Relaxed point defects in CaAl2C2 (P-3m1)

Each is one defect in a periodic cell, named by the atoms that it adds and removes. Nearby atoms may have rearranged, and its site needn't be the most stable one. Unless it was free, the lattice is the bulk crystal's, which may come from another functional.

One interstitial Ca atom (Al36C36Ca19, charge +2), loosely relaxed in r2SCAN:
91
Lattice="10.3837 0 0 5.1918 8.9925 0 0 0 12.495" pbc="T T T"
C 3.529 2.037 1.757
C 6.852 2.037 1.757
C 10.383 2.037 1.816
C 5.19 4.913 1.758
C 8.644 4.989 1.791
C 12.121 4.991 1.787
C 6.954 7.973 1.815
C 10.381 8.001 1.786
C 13.812 7.974 1.818
Al 1.925 1.113 2.206
Al 8.459 1.113 2.207
Al 10.386 4.048 2.213
Al 5.197 6.767 2.208
Al 8.697 6.969 2.211
Al 12.073 6.971 2.212
Al 5.194 1.002 2.26
Al 3.465 3.996 2.261
Al 6.922 3.996 2.261
Ca 5.192 8.992 3.098
Al 8.652 4.996 3.948
Al 12.114 4.996 3.949
Al 10.384 7.991 3.95
Al 3.502 2.021 4
Al 6.88 2.021 4.001
Al 10.381 2.226 4.006
Al 5.192 4.945 4.003
Al 7.116 7.877 4.005
Al 13.652 7.881 4.005
C 1.76 1.017 4.391
C 5.194 0.993 4.423
C 8.626 1.018 4.397
C 3.458 4.001 4.423
C 6.932 4.001 4.418
C 5.194 6.959 4.397
C 10.386 4.082 4.452
C 8.727 6.955 4.451
C 12.047 6.955 4.453
Ca 10.382 5.996 6.238
Ca 3.487 0.007 6.285
Ca 6.894 0.007 6.285
Ca 1.752 3.015 6.285
Ca 5.191 2.995 6.294
Ca 8.628 3.016 6.287
Ca 3.455 5.966 6.285
Ca 6.927 5.965 6.285
Ca 5.191 8.991 6.287
C 3.461 1.999 8.046
C 6.919 1.998 8.048
C 10.382 1.998 8.036
C 5.191 4.992 8.047
C 8.649 4.992 8.044
C 12.116 4.993 8.042
C 6.921 7.991 8.035
C 10.382 7.997 8.044
C 13.844 7.992 8.036
Al 1.733 1 8.518
Al 5.193 1.002 8.534
Al 8.653 1 8.52
Al 3.464 3.997 8.533
Al 6.922 3.996 8.534
Al 10.385 4 8.515
Al 5.193 6.992 8.52
Al 8.656 6.993 8.515
Al 12.113 6.994 8.515
Al 3.464 1.999 10.193
Al 6.921 2 10.194
Al 10.384 2 10.187
Al 5.191 4.992 10.193
Al 8.658 4.997 10.175
Al 12.11 4.998 10.173
Al 6.924 7.992 10.186
Al 10.384 7.989 10.175
Al 13.844 7.991 10.187
C 1.733 1 10.667
C 5.194 0.996 10.665
C 8.656 1 10.669
C 3.458 4 10.664
C 6.93 4.001 10.664
C 10.387 3.999 10.661
C 5.195 6.994 10.67
C 8.656 6.994 10.661
C 12.116 6.995 10.661
Ca 0.004 0.002 12.418
Ca 8.651 3.023 12.422
Ca 12.121 3.022 12.423
Ca 6.946 5.978 12.423
Ca 10.387 5.997 12.415
Ca 13.827 5.978 12.422
Ca 8.679 8.985 12.424
Ca 12.092 8.985 12.422
Ca 5.193 3 12.47

One interstitial Al atom (Al37C36Ca18, charge +3), loosely relaxed in r2SCAN:
91
Lattice="10.3837 0 0 5.1918 8.9925 0 0 0 12.495" pbc="T T T"
C 3.509 2.026 1.786
C 6.868 2.027 1.786
C 5.19 4.934 1.787
C 8.643 4.991 1.806
C 12.118 4.992 1.805
C 10.381 7.998 1.806
C 10.382 1.906 1.893
C 6.84 8.04 1.891
C 13.914 8.033 1.886
Al 1.889 1.091 2.216
Al 8.495 1.095 2.213
Al 5.193 6.808 2.214
Al 5.191 0.999 2.269
Al 3.461 3.997 2.268
Al 6.924 3.997 2.267
Al 10.385 4.028 2.267
Al 8.679 6.981 2.269
Al 12.093 6.983 2.266
Al 10.381 0 3.103
Al 3.485 2.012 3.978
Al 6.894 2.013 3.977
Al 10.385 2.177 4.032
Al 5.191 4.963 3.977
Al 8.651 4.996 3.973
Al 12.114 4.996 3.971
Al 7.075 7.904 4.029
Al 13.692 7.905 4.029
Al 10.384 7.994 3.972
C 1.668 0.962 4.358
C 5.195 0.994 4.436
C 8.732 0.956 4.351
C 3.458 4.002 4.435
C 6.932 4.002 4.435
C 5.193 7.084 4.351
C 10.385 4.056 4.453
C 8.705 6.968 4.453
C 12.069 6.968 4.455
Ca 3.488 0 6.315
Ca 10.382 0 6.282
Ca 1.744 3.019 6.315
Ca 5.191 2.996 6.279
Ca 8.635 3.02 6.318
Ca 3.446 5.969 6.317
Ca 6.934 5.968 6.318
Ca 10.382 5.995 6.262
Ca 12.083 8.991 6.317
C 10.382 2 8.05
C 6.923 7.991 8.048
C 13.841 7.991 8.049
C 3.458 1.997 8.053
C 6.923 1.996 8.053
C 5.191 4.998 8.052
C 8.649 4.994 8.058
C 12.115 4.994 8.056
C 10.383 7.996 8.058
Al 1.729 0.998 8.533
Al 5.192 1.005 8.544
Al 8.657 0.997 8.533
Al 3.467 3.995 8.544
Al 6.918 3.994 8.544
Al 10.385 3.999 8.538
Al 5.192 6.999 8.535
Al 8.656 6.995 8.538
Al 12.113 6.993 8.538
Al 3.462 1.999 10.2
Al 6.921 1.998 10.2
Al 10.384 1.994 10.203
Al 5.191 4.995 10.201
Al 8.659 4.999 10.194
Al 12.108 4.999 10.192
Al 6.92 7.995 10.202
Al 10.384 7.987 10.195
Al 13.846 7.993 10.202
C 1.735 1.001 10.686
C 5.194 0.997 10.68
C 8.653 1 10.686
C 3.46 4 10.679
C 6.927 4 10.68
C 10.386 3.995 10.687
C 5.194 6.994 10.688
C 8.653 6.997 10.686
C 12.118 6.996 10.685
Ca 3.49 0.004 12.42
Ca 6.899 0.001 12.422
Ca 1.748 3.021 12.419
Ca 8.642 3.021 12.416
Ca 3.451 5.973 12.421
Ca 6.938 5.973 12.419
Ca 0.001 0.003 12.45
Ca 5.193 2.999 12.474
Ca 10.385 5.996 12.461

C in place of one Ca atom (Al36C37Ca17, charge -2), loosely relaxed in r2SCAN:
90
Lattice="10.3837 0 0 5.1918 8.9925 0 0 0 12.495" pbc="T T T"
Ca 6.968 0.013 0.05
Ca 1.692 2.928 0.023
Ca 8.709 2.895 0.029
Ca 5.18 2.983 0.03
Ca 10.413 6.005 0.033
Ca 8.482 8.963 0.049
Ca 7.107 5.885 0.079
Al 5.235 7.247 1.605
C 3.452 2.01 1.814
C 6.933 1.998 1.809
C 5.21 5.043 1.79
C 12.111 5.014 1.83
C 10.393 7.989 1.841
C 10.386 2.048 1.899
C 8.68 5.003 1.857
C 13.808 8.01 1.874
C 7.006 8.008 1.955
Al 1.684 0.985 2.292
Al 5.188 0.995 2.289
Al 8.717 0.978 2.274
Al 3.478 4.04 2.28
Al 6.923 4.009 2.304
Al 10.4 4.011 2.318
Al 12.137 7.005 2.313
Al 8.673 7.013 2.356
Al 3.444 2.016 3.948
Al 6.947 1.994 3.95
Al 5.196 5.153 3.906
Al 10.385 2.019 3.985
Al 8.661 5.001 3.992
Al 12.122 5.006 3.982
Al 13.94 7.949 3.951
Al 6.856 7.954 3.974
Al 10.405 8 3.991
C 5.196 1.016 4.435
C 3.477 4.031 4.423
C 6.925 4.016 4.424
C 1.729 1.016 4.475
C 8.667 1.004 4.461
C 10.393 4.02 4.489
C 8.675 6.993 4.493
C 12.133 6.997 4.466
C 5.198 7.012 4.702
Ca 3.445 0.008 6.229
Ca 10.391 0.019 6.248
Ca 5.194 3.036 6.188
Ca 8.648 3.008 6.242
Ca 12.105 2.996 6.245
Ca 6.923 6.016 6.247
Ca 13.847 6.009 6.245
Ca 12.135 8.991 6.228
Ca 10.369 5.999 6.274
C 3.457 2.01 8.027
C 6.896 2.019 8.03
C 10.368 1.994 8.059
C 5.169 5.006 8.112
C 8.642 4.996 8.093
C 12.082 4.985 8.094
C 6.911 8.001 8.093
C 10.36 7.997 8.073
C 13.812 7.996 8.111
Al 1.729 1.001 8.543
Al 5.179 1.009 8.508
Al 8.636 1.041 8.53
Al 3.422 3.987 8.519
Al 6.923 4.005 8.525
Al 5.198 7.029 8.521
Al 12.07 6.98 8.545
Al 10.363 3.961 8.56
Al 8.614 7.015 8.57
Al 3.456 1.992 10.208
Al 6.89 2.006 10.209
Al 5.14 4.884 10.175
Al 8.649 4.991 10.223
Al 12.087 4.976 10.233
Al 10.345 8.014 10.241
Al 13.699 8.075 10.194
Al 10.374 1.916 10.268
Al 6.889 8.053 10.365
C 1.76 1.048 10.613
C 8.589 1.029 10.621
C 5.026 6.948 10.595
C 5.18 1.015 10.676
C 3.44 3.973 10.692
C 6.894 4.012 10.681
C 10.365 3.967 10.714
C 8.64 6.992 10.695
C 12.066 7 10.702
C 5.542 7.387 11.819
Ca 3.477 6.021 12.427

C in place of one Ca atom (Al36C37Ca17, charge -4), loosely relaxed in r2SCAN:
90
Lattice="10.3837 0 0 5.1918 8.9925 0 0 0 12.495" pbc="T T T"
Ca 8.734 2.877 0.024
Ca 5.221 3.009 0.024
Ca 10.37 5.982 0.037
Ca 6.866 6.113 0.028
Al 1.197 0.688 1.309
C 3.475 2.001 1.743
C 6.915 1.975 1.814
C 5.174 4.994 1.814
C 8.65 4.988 1.84
C 12.085 4.983 1.837
C 10.364 7.964 1.839
C 10.282 2.016 1.934
C 6.893 7.891 1.933
C 13.788 7.955 1.905
Al 5.162 0.99 2.273
Al 8.654 0.951 2.299
Al 3.443 3.967 2.273
Al 6.925 3.993 2.278
Al 10.374 3.961 2.316
Al 5.156 7.012 2.297
Al 8.621 6.995 2.316
Al 12.092 6.975 2.305
Al 3.298 1.898 3.854
Al 6.909 1.97 3.949
Al 6.894 8.096 3.949
Al 10.459 1.917 3.951
Al 5.163 4.989 3.95
Al 8.651 4.989 3.979
Al 12.098 4.979 3.98
Al 10.365 7.979 3.981
Al 13.815 7.97 3.993
C 5.159 0.983 4.414
C 3.434 3.969 4.415
C 6.909 3.984 4.424
C 8.633 0.973 4.475
C 10.378 3.987 4.474
C 5.165 6.982 4.471
C 8.645 6.987 4.47
C 12.086 6.973 4.485
C 1.712 0.985 4.713
Ca 5.151 2.968 6.19
Ca 8.67 2.97 6.227
Ca 6.908 6.016 6.226
Ca 0.005 0 6.281
Ca 3.437 0.001 6.253
Ca 1.725 2.97 6.254
Ca 10.361 5.983 6.31
Ca 13.84 5.997 6.256
Ca 12.114 8.981 6.257
C 6.918 2.002 8.007
C 5.196 4.98 8.005
C 3.49 2.008 8.071
C 10.377 1.961 8.101
C 8.659 4.994 8.102
C 12.101 4.984 8.101
C 6.893 7.998 8.079
C 10.369 7.98 8.104
C 13.829 7.978 8.056
Al 5.22 0.99 8.522
Al 8.651 0.998 8.544
Al 3.471 4.019 8.522
Al 6.926 3.995 8.499
Al 5.197 6.988 8.545
Al 1.758 1.004 8.558
Al 10.38 3.929 8.604
Al 8.589 7.023 8.605
Al 12.127 6.998 8.573
Al 6.933 2.009 10.195
Al 3.598 2.074 10.178
Al 5.209 4.992 10.196
Al 12.124 4.98 10.235
Al 10.38 8.004 10.236
Al 8.638 4.984 10.253
Al 13.895 8.017 10.264
Al 10.385 1.862 10.39
Al 6.799 8.06 10.419
C 8.585 1 10.609
C 1.951 1.132 10.582
C 5.161 6.926 10.604
C 5.259 1.017 10.662
C 3.512 4.04 10.663
C 6.921 3.995 10.659
C 10.389 3.962 10.725
C 8.627 7.016 10.727
C 12.117 6.991 10.716
C 1.176 0.661 11.795
Ca 3.486 0.056 12.446
Ca 1.79 2.97 12.445
Ca 3.498 6.047 12.489
Ca 12.18 8.99 12.487

C in place of one Ca atom (Al36C37Ca17, charge -1, atomic moments summing to 0.4 μB), loosely relaxed in r2SCAN:
90
Lattice="10.3837 0 0 5.1918 8.9925 0 0 0 12.495" pbc="T T T"
Ca 1.682 2.913 0.028
Ca 8.715 2.889 0.033
Ca 5.181 2.984 0.039
Ca 10.402 6.005 0.041
Ca 6.977 0.014 0.057
Ca 7.107 5.886 0.084
Ca 8.526 8.982 0.062
Al 5.231 7.228 1.703
C 3.454 2.01 1.813
C 6.935 1.998 1.809
C 12.109 5.014 1.823
C 5.208 5.056 1.779
C 10.393 7.996 1.84
C 10.391 2.046 1.898
C 8.677 5.005 1.852
C 7.01 8.004 1.942
C 13.805 8.003 1.873
Al 1.685 0.98 2.288
Al 5.19 0.999 2.295
Al 8.722 0.977 2.27
Al 3.472 4.03 2.286
Al 6.927 4.007 2.305
Al 10.396 4.008 2.316
Al 12.127 7.009 2.321
Al 8.678 7.013 2.355
Al 3.446 2.011 3.949
Al 6.946 1.994 3.949
Al 5.198 5.147 3.91
Al 10.387 2.017 3.983
Al 8.664 5.002 3.991
Al 12.117 5.008 3.98
Al 6.866 7.96 3.975
Al 10.4 7.999 3.993
Al 13.933 7.955 3.955
C 5.196 1.013 4.441
C 3.476 4.03 4.416
C 6.925 4.018 4.422
C 1.732 1.014 4.478
C 8.665 1.004 4.458
C 10.394 4.019 4.483
C 8.672 6.994 4.495
C 12.133 7 4.465
C 5.201 7.014 4.686
Ca 3.446 0.008 6.229
Ca 6.944 0.004 6.228
Ca 10.387 0.027 6.236
Ca 5.193 3.035 6.184
Ca 8.654 3.006 6.231
Ca 12.104 2.998 6.236
Ca 6.926 6.009 6.236
Ca 13.842 6.005 6.228
Ca 10.373 5.997 6.264
C 3.456 2.01 8.031
C 6.896 2.022 8.028
C 10.37 1.998 8.057
C 5.17 5.001 8.114
C 8.648 4.995 8.092
C 12.085 4.988 8.087
C 6.895 7.995 8.136
C 10.358 7.993 8.081
C 13.812 8 8.115
Al 1.724 1.025 8.539
Al 5.181 1.009 8.508
Al 8.637 1.055 8.522
Al 3.419 3.989 8.51
Al 6.933 4.004 8.517
Al 5.173 7.011 8.493
Al 12.073 6.977 8.54
Al 10.369 3.965 8.555
Al 8.626 6.999 8.564
Al 3.46 1.996 10.209
Al 6.893 2.01 10.209
Al 5.156 4.847 10.171
Al 8.65 4.985 10.224
Al 12.089 4.976 10.226
Al 10.353 8.022 10.241
Al 13.682 8.106 10.189
Al 10.372 1.925 10.271
Al 6.945 8.083 10.296
C 1.761 1.048 10.623
C 8.592 1.039 10.618
C 5.051 6.949 10.596
C 5.183 1.02 10.682
C 3.442 3.987 10.691
C 6.904 4.012 10.688
C 10.369 3.973 10.711
C 8.635 6.996 10.708
C 12.083 6.996 10.703
C 5.442 7.377 11.811
Ca 13.793 5.974 12.481

C in place of one Ca atom (Al36C37Ca17, charge -3, atomic moments summing to 0.5 μB), loosely relaxed in r2SCAN:
90
Lattice="10.3837 0 0 5.1918 8.9925 0 0 0 12.495" pbc="T T T"
Ca 8.761 2.847 0.04
Ca 5.216 3.003 0.022
Ca 10.359 5.994 0.036
Ca 3.511 6.076 0.013
Ca 6.88 6.069 0.028
Ca 12.182 8.991 0.003
Al 1.336 0.808 1.45
C 3.415 1.976 1.75
C 6.904 1.973 1.814
C 5.171 4.99 1.81
C 8.645 4.992 1.84
C 12.08 4.991 1.842
C 10.359 7.967 1.831
C 6.904 7.913 1.907
C 13.786 7.956 1.901
C 10.287 2.038 1.965
Al 5.145 0.984 2.274
Al 8.663 0.951 2.3
Al 3.436 3.968 2.286
Al 6.925 3.989 2.28
Al 10.361 3.977 2.337
Al 5.163 7.031 2.282
Al 8.62 6.996 2.313
Al 12.089 6.982 2.311
Al 3.299 1.902 3.877
Al 6.902 1.967 3.948
Al 5.167 4.995 3.945
Al 6.897 8.094 3.946
Al 10.447 1.932 3.971
Al 8.642 4.993 3.982
Al 12.096 4.985 3.984
Al 10.36 7.981 3.981
Al 13.814 7.969 3.989
C 5.149 0.985 4.414
C 3.434 3.971 4.416
C 6.905 3.983 4.427
C 8.629 0.973 4.476
C 10.374 3.999 4.489
C 5.17 6.987 4.463
C 8.64 6.99 4.469
C 12.084 6.978 4.486
C 1.708 0.984 4.717
Ca 1.719 2.976 6.248
Ca 5.152 2.968 6.187
Ca 8.661 2.97 6.227
Ca 6.908 6.009 6.216
Ca 13.838 5.988 6.246
Ca 12.113 8.981 6.25
Ca 10.377 5.977 6.285
Ca 8.631 8.987 6.251
Ca 15.567 8.989 6.263
C 6.907 1.996 8.012
C 5.185 4.974 8.018
C 13.84 7.979 8.05
C 3.467 1.985 8.09
C 10.373 1.966 8.091
C 8.659 4.976 8.083
C 12.11 4.982 8.093
C 6.922 7.976 8.093
C 10.389 7.972 8.097
Al 1.718 1.003 8.549
Al 5.213 0.981 8.519
Al 8.65 1 8.541
Al 3.464 3.999 8.525
Al 6.921 3.987 8.502
Al 5.181 6.975 8.528
Al 10.387 3.933 8.585
Al 8.651 6.977 8.556
Al 12.144 6.996 8.56
Al 3.558 2.023 10.182
Al 6.923 2 10.201
Al 5.207 4.986 10.2
Al 8.647 4.958 10.241
Al 12.122 4.992 10.219
Al 6.896 7.94 10.225
Al 10.397 7.991 10.231
Al 13.911 8.027 10.264
Al 10.368 1.891 10.393
C 1.898 0.987 10.617
C 8.583 1.003 10.606
C 5.202 6.948 10.612
C 5.235 1.002 10.673
C 3.492 4.006 10.673
C 6.919 3.986 10.662
C 10.403 3.976 10.699
C 8.65 6.974 10.712
C 12.139 6.992 10.713
C 1.125 0.929 11.878
Ca 3.454 0.026 12.434
Ca 12.151 3.108 12.489

C in place of one Al atom (Al35C37Ca18, charge +1), loosely relaxed in r2SCAN:
90
Lattice="10.3837 0 0 5.1918 8.9925 0 0 0 12.495" pbc="T T T"
Ca 3.446 0.01 0.035
Ca 6.936 0.006 0.034
Ca 10.384 5.98 0.033
C 10.382 2 1.402
C 5.191 4.995 1.796
C 8.67 4.98 1.849
C 12.093 4.974 1.85
C 10.383 7.993 1.829
C 3.433 1.992 1.853
C 6.95 1.989 1.853
C 6.916 8.017 1.85
C 13.852 8.021 1.851
Al 1.581 1.091 2.232
Al 8.804 1.088 2.233
Al 10.386 3.823 2.23
Al 5.193 1.004 2.32
Al 3.47 4.002 2.26
Al 6.919 4 2.262
Al 5.194 6.989 2.263
Al 8.652 6.995 2.314
Al 12.12 6.994 2.32
Al 3.394 2.059 3.938
Al 6.983 2.056 3.939
Al 8.632 4.918 3.937
Al 12.134 4.909 3.938
Al 6.846 8.015 3.938
Al 13.925 8.018 3.938
Al 5.191 4.997 3.962
Al 10.385 7.996 3.976
C 1.361 1.227 4.354
C 9.027 1.216 4.367
C 10.384 1.999 4.383
C 10.395 3.565 4.358
C 6.91 4.008 4.445
C 5.195 6.98 4.446
C 5.196 1.002 4.45
C 3.477 4.006 4.451
C 8.659 6.997 4.459
C 12.116 6.998 4.451
Ca 5.194 2.998 6.23
Ca 6.925 5.996 6.23
Ca 13.843 5.995 6.229
Ca 1.735 3 6.306
Ca 8.651 3.002 6.302
Ca 10.382 6.019 6.309
Ca 5.197 8.99 6.304
Ca 8.672 8.981 6.307
Ca 12.097 8.983 6.311
C 3.461 1.995 8.041
C 6.924 1.996 8.04
C 8.655 4.996 8.042
C 12.113 4.996 8.042
C 6.924 7.995 8.04
C 10.384 7.995 8.046
C 13.843 7.996 8.039
C 10.382 1.999 8.056
C 5.19 4.996 8.051
Al 1.732 1.001 8.54
Al 5.194 1.01 8.539
Al 8.656 1.001 8.542
Al 3.472 4.003 8.527
Al 6.915 4.003 8.526
Al 10.386 3.998 8.541
Al 5.194 6.986 8.526
Al 8.649 6.991 8.541
Al 12.123 6.992 8.538
Al 3.462 1.996 10.204
Al 6.924 1.995 10.205
Al 10.385 1.998 10.214
Al 5.193 4.997 10.206
Al 8.657 4.997 10.207
Al 12.112 4.996 10.205
Al 6.925 7.996 10.206
Al 10.384 7.994 10.227
Al 13.843 7.997 10.203
C 1.743 0.997 10.653
C 5.195 1.005 10.681
C 8.65 0.998 10.655
C 3.466 4 10.673
C 6.924 4 10.672
C 10.387 4.007 10.654
C 5.194 6.995 10.672
C 8.655 6.996 10.682
C 12.12 6.995 10.681
Ca 0.003 0.004 12.436
Ca 1.731 2.995 12.439
Ca 8.654 2.996 12.436
Ca 5.192 2.988 12.482
Ca 6.93 6 12.482
Ca 13.839 6.001 12.481

Ca in place of one C atom (Al36C35Ca19, charge +2), loosely relaxed in r2SCAN:
90
Lattice="10.3837 0 0 5.1918 8.9925 0 0 0 12.495" pbc="T T T"
Ca 5.178 2.991 0.024
Ca 1.993 3.167 0
Ca 6.942 6.004 0.047
Ca 10.393 5.981 0
Ca 13.833 5.985 0.028
Ca 10.23 1.891 0.258
C 3.505 2.023 1.836
C 6.939 2.034 1.826
C 5.19 4.993 1.842
C 12.161 5.032 1.837
C 10.395 8.001 1.845
C 13.881 7.981 1.831
C 8.595 5.057 1.862
C 6.944 7.919 1.866
Al 1.836 0.908 2.285
Al 5.209 0.985 2.313
Al 3.489 4.018 2.342
Al 10.361 4.121 2.255
Al 8.671 7.008 2.319
Al 12.113 7.016 2.313
Al 8.481 0.893 2.416
Al 6.905 4.039 2.357
Al 5.218 6.958 2.355
Al 10.395 2.005 3.947
Al 3.474 2.01 3.986
Al 6.895 2.04 4.027
Al 5.184 4.991 4.035
Al 8.646 5.019 3.99
Al 12.123 5.002 3.978
Al 13.865 7.945 4.026
Al 6.937 7.966 3.997
Al 10.392 7.997 3.995
C 1.73 0.995 4.41
C 8.651 0.997 4.443
C 10.382 3.993 4.404
C 5.2 1.011 4.456
C 3.457 3.998 4.472
C 6.924 4.013 4.48
C 5.204 6.986 4.482
C 8.676 7.007 4.481
C 12.125 6.998 4.458
Ca 0.014 0.003 6.261
Ca 3.474 -0.001 6.256
Ca 5.182 2.995 6.297
Ca 8.661 3.009 6.26
Ca 12.11 2.997 6.251
Ca 3.454 5.982 6.294
Ca 6.927 5.994 6.282
Ca 10.389 6.005 6.255
Ca 12.105 8.985 6.273
C 5.182 4.988 8.046
C 3.452 1.99 8.082
C 6.924 1.993 8.079
C 10.378 1.996 8.065
C 8.656 4.997 8.073
C 12.105 4.991 8.079
C 6.925 7.995 8.071
C 10.388 7.996 8.068
C 13.841 7.995 8.076
Al 1.738 0.994 8.522
Al 5.192 0.993 8.547
Al 8.641 0.991 8.525
Al 3.457 3.993 8.544
Al 6.917 3.998 8.534
Al 10.384 4.008 8.524
Al 5.19 6.986 8.532
Al 8.674 7.005 8.527
Al 12.107 6.997 8.545
Al 10.379 1.995 10.137
Al 3.466 1.993 10.215
Al 6.916 1.996 10.212
Al 5.189 4.992 10.199
Al 8.651 5.024 10.185
Al 12.112 5.003 10.21
Al 6.945 7.978 10.182
Al 10.386 7.993 10.23
Al 13.837 7.985 10.207
C 1.703 1.006 10.745
C 5.195 1 10.699
C 3.475 4.005 10.683
C 6.906 4.021 10.658
C 10.377 3.97 10.741
C 5.204 6.964 10.652
C 8.66 7.001 10.689
C 12.117 6.996 10.695
C 8.672 1.006 10.752
Ca 8.32 3.324 12.449
Ca 5.296 8.519 12.436
Ca 3.458 0.017 12.491
Ca 6.939 0.01 12.475

Ca in place of one C atom (Al36C35Ca19, charge +4), loosely relaxed in r2SCAN:
90
Lattice="10.3837 0 0 5.1918 8.9925 0 0 0 12.495" pbc="T T T"
Ca 10.443 2.096 0.282
C 3.466 2.019 1.81
C 6.902 2.019 1.811
C 5.188 4.99 1.821
C 8.626 4.989 1.817
C 12.133 4.979 1.806
C 6.912 7.958 1.822
C 10.377 7.984 1.824
C 13.853 7.955 1.814
Al 5.192 0.964 2.302
Al 3.488 4.009 2.34
Al 6.895 4.011 2.336
Al 5.194 6.96 2.333
Al 8.667 6.998 2.296
Al 12.09 7.004 2.3
Al 1.912 0.876 2.381
Al 8.496 0.9 2.36
Al 10.375 4.235 2.398
Al 3.489 2.021 4.012
Al 6.892 2.019 4.006
Al 10.382 1.995 3.955
Al 5.19 4.993 4.024
Al 8.601 5.008 4.017
Al 12.156 5.005 4.017
Al 6.911 7.941 4.008
Al 10.378 7.985 3.981
Al 13.851 7.95 4.001
C 1.738 0.989 4.414
C 5.192 0.997 4.439
C 8.649 0.994 4.415
C 10.38 4.005 4.418
C 8.651 6.99 4.443
C 12.117 6.989 4.44
C 3.468 3.997 4.461
C 6.913 3.996 4.463
C 5.19 6.983 4.464
Ca 1.734 2.995 6.262
Ca 5.194 2.999 6.289
Ca 8.645 2.995 6.259
Ca 3.468 5.994 6.293
Ca 6.914 5.99 6.296
Ca 10.378 6.008 6.263
Ca 5.189 8.988 6.253
Ca 8.662 8.978 6.259
Ca 12.1 8.98 6.252
C 5.194 5 8.028
C 10.381 7.988 8.047
C 3.453 1.987 8.068
C 6.926 1.987 8.069
C 10.382 1.998 8.074
C 8.661 4.992 8.078
C 12.101 4.991 8.07
C 6.922 8.004 8.076
C 13.839 8.004 8.072
Al 1.735 0.997 8.504
Al 5.193 0.977 8.52
Al 8.647 0.996 8.505
Al 3.467 4 8.519
Al 6.923 3.996 8.521
Al 10.383 4.002 8.506
Al 5.191 7 8.523
Al 8.665 7.002 8.53
Al 12.101 7.003 8.525
Al 10.379 1.994 10.145
Al 3.485 1.977 10.172
Al 6.901 1.978 10.175
Al 5.197 5.003 10.165
Al 8.658 5.017 10.188
Al 12.109 5.022 10.176
Al 6.943 7.99 10.189
Al 10.382 7.99 10.211
Al 13.82 7.988 10.182
C 3.498 4.016 10.627
C 6.898 4.011 10.645
C 5.194 0.991 10.68
C 5.193 6.975 10.656
C 8.657 6.997 10.689
C 12.111 6.997 10.682
C 1.707 1.027 10.796
C 8.674 1.015 10.777
C 10.392 3.959 10.801
Ca 2.204 3.245 12.357
Ca 8.233 3.201 12.376
Ca 5.18 8.574 12.388
Ca 5.202 2.984 12.493
Ca 6.931 6.008 12.493
Ca 10.383 5.995 12.469
Ca 13.844 6.016 12.489
Ca 8.658 8.989 12.471
Ca 12.11 8.988 12.468

Ca in place of one C atom (Al36C35Ca19, charge +6), loosely relaxed in r2SCAN:
90
Lattice="10.3837 0 0 5.1918 8.9925 0 0 0 12.495" pbc="T T T"
Ca 10.434 2.05 1.48
C 3.467 2.023 1.801
C 6.908 2.027 1.8
C 5.183 4.989 1.818
C 8.608 4.997 1.79
C 12.141 4.988 1.796
C 6.901 7.95 1.791
C 10.377 7.988 1.824
C 13.863 7.959 1.797
Al 5.194 0.984 2.286
Al 3.483 4.008 2.294
Al 6.893 4.012 2.295
Al 5.192 6.958 2.296
Al 8.666 7.001 2.286
Al 12.103 7.002 2.286
Al 2.259 0.68 2.438
Al 8.152 0.706 2.439
Al 10.374 4.627 2.44
Al 3.517 2.085 4.041
Al 6.859 2.086 4.045
Al 5.187 4.991 4.012
Al 12.22 4.999 4.042
Al 6.872 7.885 4.049
Al 13.891 7.89 4.046
Al 10.383 7.991 3.982
Al 8.536 5.003 4.051
C 1.731 0.991 4.343
Al 10.383 1.994 4.292
C 10.379 3.997 4.338
C 5.193 1.014 4.431
C 8.657 0.998 4.357
C 8.646 6.988 4.433
C 12.128 6.986 4.432
C 3.486 4.01 4.469
C 6.892 4.011 4.471
C 5.192 6.958 4.472
Ca 5.188 3.017 6.327
Ca 3.478 5.981 6.329
Ca 6.898 5.978 6.332
Ca 10.382 6.007 6.279
Ca 8.664 8.984 6.278
Ca 12.1 8.984 6.278
Ca 1.788 3.029 6.377
Ca 8.59 3.029 6.376
Ca 5.189 8.922 6.378
C 10.382 1.998 8.042
C 10.383 7.992 8.015
C 3.456 1.995 8.055
C 6.926 1.996 8.055
C 5.192 4.996 8.058
C 8.658 4.992 8.056
C 12.11 4.993 8.053
C 6.922 7.997 8.058
C 13.846 7.997 8.056
Al 1.721 1.006 8.528
Al 5.194 0.985 8.507
Al 8.663 1.005 8.53
Al 3.471 4.002 8.542
Al 6.915 4.002 8.543
Al 10.386 3.985 8.53
Al 5.193 6.986 8.547
Al 8.666 7.002 8.51
Al 12.105 7.003 8.508
Al 3.494 1.978 10.162
Al 6.895 1.979 10.164
Al 5.195 4.998 10.185
Al 8.656 5.031 10.164
Al 12.114 5.033 10.158
Al 6.953 7.977 10.166
Al 10.384 7.993 10.173
Al 13.816 7.978 10.164
Al 10.384 1.998 10.254
C 1.731 1.003 10.725
C 5.196 0.989 10.663
C 8.656 1 10.718
C 3.475 4.003 10.657
C 6.917 4.003 10.662
C 10.388 3.995 10.724
C 5.194 6.986 10.664
C 8.664 7 10.665
C 12.108 7.001 10.662
Ca 1.966 3.131 12.253
Ca 8.439 3.126 12.268
Ca 5.197 8.746 12.275
Ca 5.193 3 12.447
Ca 3.467 5.996 12.448
Ca 6.925 5.996 12.45
Ca 10.387 6.019 12.375
Ca 8.675 8.985 12.377
Ca 12.105 8.986 12.383
